Relaxed structures from a DFT study of cyclo[CH2CH2CH2CH2CH] adsorbed on Cu(111)

They can include metastable forms and reference structures, such as a clean host or a free molecule. Learned potentials proposed many of the starting structures, and made any amorphous part.

A slab (C5Cu64H9), relaxed in rev-vdW-DF2 with the first 32 atoms held:
78
Lattice="10.2041 0 0 -5.102 8.837 0 0 0 25" pbc="T T F"
Cu 1.276 0.736 6
Cu 3.826 0.736 6
Cu 6.378 0.736 6
Cu 8.929 0.736 6
Cu 0 2.946 6
Cu 2.551 2.946 6
Cu 5.102 2.946 6
Cu 7.653 2.946 6
Cu -1.276 5.155 6
Cu 1.275 5.155 6
Cu 3.826 5.155 6
Cu 6.378 5.155 6
Cu -2.551 7.364 6
Cu 0 7.364 6
Cu 2.551 7.364 6
Cu 5.102 7.364 6
Cu 0 0 8.083
Cu 2.551 0 8.083
Cu 5.102 0 8.083
Cu 7.653 0 8.083
Cu -1.276 2.209 8.083
Cu 1.275 2.209 8.083
Cu 3.826 2.209 8.083
Cu 6.378 2.209 8.083
Cu -2.551 4.418 8.083
Cu 0 4.418 8.083
Cu 2.551 4.418 8.083
Cu 5.102 4.418 8.083
Cu -3.827 6.628 8.083
Cu -1.276 6.628 8.083
Cu 1.276 6.628 8.083
Cu 3.826 6.628 8.083
Cu -0.033 1.487 10.146
Cu 2.52 1.491 10.143
Cu 5.072 1.486 10.148
Cu 7.623 1.486 10.146
Cu -1.306 3.7 10.146
Cu 1.247 3.703 10.145
Cu 3.793 3.705 10.148
Cu 6.346 3.699 10.145
Cu -2.582 5.91 10.145
Cu -0.027 5.911 10.145
Cu 5.068 5.911 10.146
Cu -3.863 8.118 10.148
Cu -1.302 8.12 10.147
Cu 2.518 5.933 10.179
Cu 1.26 8.11 10.165
Cu 3.775 8.109 10.177
Cu 1.242 0.76 12.204
Cu 3.786 0.76 12.206
Cu 6.339 0.773 12.193
Cu 8.901 0.776 12.193
Cu -0.036 2.967 12.211
Cu 2.513 2.964 12.205
Cu 5.066 2.964 12.207
Cu 7.618 2.971 12.209
Cu -1.315 5.173 12.209
Cu 1.227 5.161 12.192
Cu 3.8 5.167 12.198
Cu 6.35 5.17 12.2
Cu -2.584 7.386 12.207
Cu -0.051 7.38 12.191
Cu 5.08 7.38 12.196
Cu 2.504 7.396 12.424
C 2.212 7.601 14.443
H 3.946 5.188 14.52
H 5.158 7.159 14.527
H 1.278 8.173 14.549
H 8.906 0.324 14.641
H 1.546 5.475 14.656
C 2.149 6.248 15.161
C 3.389 8.277 15.154
C 3.616 5.835 15.361
C 4.425 7.159 15.362
H 3.025 8.633 16.14
H 1.673 6.416 16.15
H 3.761 5.243 16.276
H 5.011 7.303 16.281

A slab (C5Cu64H9), relaxed in rev-vdW-DF2 with the first 32 atoms held:
78
Lattice="10.2041 0 0 -5.102 8.837 0 0 0 25" pbc="T T F"
Cu 1.276 0.736 6
Cu 3.826 0.736 6
Cu 6.378 0.736 6
Cu 8.929 0.736 6
Cu 0 2.946 6
Cu 2.551 2.946 6
Cu 5.102 2.946 6
Cu 7.653 2.946 6
Cu -1.276 5.155 6
Cu 1.275 5.155 6
Cu 3.826 5.155 6
Cu 6.378 5.155 6
Cu -2.551 7.364 6
Cu 0 7.364 6
Cu 2.551 7.364 6
Cu 5.102 7.364 6
Cu 0 0 8.083
Cu 2.551 0 8.083
Cu 5.102 0 8.083
Cu 7.653 0 8.083
Cu -1.276 2.209 8.083
Cu 1.275 2.209 8.083
Cu 3.826 2.209 8.083
Cu 6.378 2.209 8.083
Cu -2.551 4.418 8.083
Cu 0 4.418 8.083
Cu 2.551 4.418 8.083
Cu 5.102 4.418 8.083
Cu -3.827 6.628 8.083
Cu -1.276 6.628 8.083
Cu 1.276 6.628 8.083
Cu 3.826 6.628 8.083
Cu 2.517 1.49 10.145
Cu -1.303 3.699 10.145
Cu 1.246 3.694 10.139
Cu 3.793 3.694 10.142
Cu 6.346 3.701 10.146
Cu -0.029 5.907 10.142
Cu 2.521 5.911 10.142
Cu 5.068 5.91 10.144
Cu -3.857 8.123 10.147
Cu -1.307 8.12 10.147
Cu -0.062 1.478 10.187
Cu 5.089 1.483 10.172
Cu 7.623 1.489 10.155
Cu -2.582 5.913 10.151
Cu 1.247 8.126 10.155
Cu 3.794 8.133 10.159
Cu 1.23 0.757 12.208
Cu 3.787 0.758 12.209
Cu -0.025 2.98 12.195
Cu 2.511 2.963 12.212
Cu 5.055 2.979 12.203
Cu 7.615 3.009 12.177
Cu -1.311 5.187 12.209
Cu 1.234 5.17 12.206
Cu 3.791 5.168 12.202
Cu 6.336 5.184 12.211
Cu 2.511 7.342 12.181
Cu -2.59 7.391 12.216
Cu -0.049 7.378 12.196
Cu 5.076 7.381 12.189
Cu 6.348 0.755 12.262
Cu 8.831 0.761 12.351
C 7.824 0.744 14.163
H 6.701 0.757 14.22
H 2.672 7.423 14.693
H 7.785 2.879 14.75
H -0.831 2.102 14.883
H 4.243 8.218 14.93
C 8.291 1.936 15.021
C 3.152 8.367 15.008
C 2.762 8.783 16.442
C 7.995 1.495 16.479
H 1.721 8.482 16.637
H 7.062 1.954 16.835
H 8.796 1.822 17.158
H 3.39 8.29 17.197

A slab (C5Cu64H9), relaxed in rev-vdW-DF2 with the first 32 atoms held:
78
Lattice="10.2041 0 0 -5.102 8.837 0 0 0 25" pbc="T T F"
Cu 1.276 0.736 6
Cu 3.826 0.736 6
Cu 6.378 0.736 6
Cu 8.929 0.736 6
Cu 0 2.946 6
Cu 2.551 2.946 6
Cu 5.102 2.946 6
Cu 7.653 2.946 6
Cu -1.276 5.155 6
Cu 1.275 5.155 6
Cu 3.826 5.155 6
Cu 6.378 5.155 6
Cu -2.551 7.364 6
Cu 0 7.364 6
Cu 2.551 7.364 6
Cu 5.102 7.364 6
Cu 0 0 8.083
Cu 2.551 0 8.083
Cu 5.102 0 8.083
Cu 7.653 0 8.083
Cu -1.276 2.209 8.083
Cu 1.275 2.209 8.083
Cu 3.826 2.209 8.083
Cu 6.378 2.209 8.083
Cu -2.551 4.418 8.083
Cu 0 4.418 8.083
Cu 2.551 4.418 8.083
Cu 5.102 4.418 8.083
Cu -3.827 6.628 8.083
Cu -1.276 6.628 8.083
Cu 1.276 6.628 8.083
Cu 3.826 6.628 8.083
Cu -0.032 1.491 10.145
Cu 2.52 1.49 10.145
Cu 5.074 1.495 10.145
Cu 7.619 1.495 10.147
Cu -1.311 3.705 10.149
Cu 1.244 3.702 10.146
Cu 3.799 3.702 10.144
Cu -0.036 5.911 10.147
Cu 2.524 5.911 10.147
Cu -3.856 8.114 10.148
Cu -1.308 8.115 10.144
Cu 1.245 8.12 10.143
Cu 3.796 8.116 10.148
Cu 6.345 3.722 10.171
Cu -2.605 5.9 10.18
Cu 5.088 5.9 10.17
Cu 1.238 0.765 12.205
Cu 3.79 0.761 12.208
Cu 6.34 0.757 12.208
Cu 8.89 0.759 12.208
Cu -0.034 2.965 12.204
Cu 2.509 2.964 12.207
Cu 5.054 2.952 12.191
Cu 7.621 2.956 12.192
Cu -1.3 5.178 12.197
Cu 1.241 5.178 12.207
Cu 3.773 5.173 12.193
Cu -2.577 7.402 12.195
Cu -0.029 7.392 12.2
Cu 2.512 7.388 12.207
Cu 5.06 7.4 12.193
Cu 6.327 5.175 12.427
C 6.028 5.06 14.45
H -1.221 5.358 14.516
H -2.327 7.392 14.516
H 5.066 4.535 14.555
H 5.468 7.218 14.647
H 7.536 3.421 14.675
C 7.17 4.334 15.172
C 6.03 6.419 15.159
C -1.943 5.401 15.36
C -2.687 6.762 15.357
H 5.548 6.281 16.148
H 6.788 4.018 16.166
H -1.353 5.236 16.273
H -2.515 7.347 16.271

A slab (C5Cu64H9), relaxed in rev-vdW-DF2 with the first 32 atoms held:
78
Lattice="10.2041 0 0 -5.102 8.837 0 0 0 25" pbc="T T F"
Cu 1.276 0.736 6
Cu 3.826 0.736 6
Cu 6.378 0.736 6
Cu 8.929 0.736 6
Cu 0 2.946 6
Cu 2.551 2.946 6
Cu 5.102 2.946 6
Cu 7.653 2.946 6
Cu -1.276 5.155 6
Cu 1.275 5.155 6
Cu 3.826 5.155 6
Cu 6.378 5.155 6
Cu -2.551 7.364 6
Cu 0 7.364 6
Cu 2.551 7.364 6
Cu 5.102 7.364 6
Cu 0 0 8.083
Cu 2.551 0 8.083
Cu 5.102 0 8.083
Cu 7.653 0 8.083
Cu -1.276 2.209 8.083
Cu 1.275 2.209 8.083
Cu 3.826 2.209 8.083
Cu 6.378 2.209 8.083
Cu -2.551 4.418 8.083
Cu 0 4.418 8.083
Cu 2.551 4.418 8.083
Cu 5.102 4.418 8.083
Cu -3.827 6.628 8.083
Cu -1.276 6.628 8.083
Cu 1.276 6.628 8.083
Cu 3.826 6.628 8.083
Cu -0.028 1.491 10.143
Cu 2.517 1.492 10.143
Cu 5.068 1.492 10.142
Cu 7.623 1.496 10.149
Cu -1.304 3.705 10.147
Cu 6.35 3.702 10.148
Cu -2.581 5.91 10.146
Cu -3.855 8.115 10.14
Cu -1.308 8.113 10.143
Cu 1.243 8.119 10.143
Cu 3.797 8.119 10.149
Cu 1.244 3.715 10.161
Cu 3.793 3.708 10.155
Cu 0 5.895 10.183
Cu 2.519 5.909 10.152
Cu 5.052 5.903 10.174
Cu 1.233 0.751 12.205
Cu 3.789 0.753 12.206
Cu 6.336 0.77 12.204
Cu 8.892 0.766 12.212
Cu 2.513 2.926 12.181
Cu -0.051 2.961 12.188
Cu 5.071 2.962 12.199
Cu 7.615 2.973 12.216
Cu -1.307 5.177 12.204
Cu 6.338 5.177 12.211
Cu -2.59 7.382 12.212
Cu -0.052 7.399 12.196
Cu 2.511 7.427 12.178
Cu 5.072 7.398 12.201
Cu 3.773 5.183 12.261
Cu 1.293 5.179 12.354
C 2.283 5.227 14.173
H 3.403 5.189 14.241
H 2.369 7.384 14.698
H 2.291 3.099 14.778
H 0.7 3.873 14.837
H 0.779 6.622 14.918
C 1.774 4.043 15.021
C 1.866 6.451 15.008
C 2.231 6.027 16.444
C 2 4.492 16.492
H 3.291 6.26 16.63
H 2.87 3.979 16.926
H 1.13 4.234 17.113
H 1.641 6.567 17.198

A slab (C5Cu64H9), relaxed in rev-vdW-DF2 with the first 32 atoms held:
78
Lattice="10.2041 0 0 -5.102 8.837 0 0 0 25" pbc="T T F"
Cu 1.276 0.736 6
Cu 3.826 0.736 6
Cu 6.378 0.736 6
Cu 8.929 0.736 6
Cu 0 2.946 6
Cu 2.551 2.946 6
Cu 5.102 2.946 6
Cu 7.653 2.946 6
Cu -1.276 5.155 6
Cu 1.275 5.155 6
Cu 3.826 5.155 6
Cu 6.378 5.155 6
Cu -2.551 7.364 6
Cu 0 7.364 6
Cu 2.551 7.364 6
Cu 5.102 7.364 6
Cu 0 0 8.083
Cu 2.551 0 8.083
Cu 5.102 0 8.083
Cu 7.653 0 8.083
Cu -1.276 2.209 8.083
Cu 1.275 2.209 8.083
Cu 3.826 2.209 8.083
Cu 6.378 2.209 8.083
Cu -2.551 4.418 8.083
Cu 0 4.418 8.083
Cu 2.551 4.418 8.083
Cu 5.102 4.418 8.083
Cu -3.827 6.628 8.083
Cu -1.276 6.628 8.083
Cu 1.276 6.628 8.083
Cu 3.826 6.628 8.083
Cu 2.517 1.493 10.146
Cu 5.071 1.491 10.145
Cu 7.626 1.492 10.146
Cu 3.79 3.7 10.148
Cu 6.351 3.701 10.148
Cu -2.582 5.905 10.147
Cu -0.031 5.905 10.145
Cu 2.518 5.905 10.145
Cu 5.07 5.908 10.143
Cu -3.86 8.123 10.148
Cu -1.307 8.117 10.146
Cu 1.244 8.118 10.146
Cu 3.798 8.121 10.146
Cu -0.033 1.512 10.176
Cu -1.292 3.691 10.165
Cu 1.222 3.689 10.18
Cu 1.251 0.747 12.195
Cu 8.88 0.74 12.193
Cu 3.8 0.752 12.2
Cu 6.338 0.754 12.208
Cu 2.527 2.963 12.198
Cu 5.068 2.967 12.207
Cu 7.602 2.961 12.193
Cu -1.315 5.191 12.19
Cu 1.245 5.193 12.192
Cu 3.791 5.178 12.205
Cu 6.337 5.178 12.206
Cu -2.587 7.381 12.207
Cu -0.036 7.389 12.209
Cu 2.514 7.384 12.211
Cu 5.064 7.38 12.204
Cu -0.052 2.967 12.421
C -0.387 3.096 14.44
H 1.485 0.781 14.519
H 2.572 2.823 14.525
H -1.355 3.612 14.545
H 9.276 0.932 14.63
H 1.109 4.746 14.659
C -0.376 1.737 15.147
C 0.745 3.834 15.162
C 1.112 1.408 15.356
C 1.844 2.777 15.363
H -0.869 1.867 16.133
H 0.357 4.157 16.151
H 1.283 0.826 16.273
H 2.423 2.949 16.281
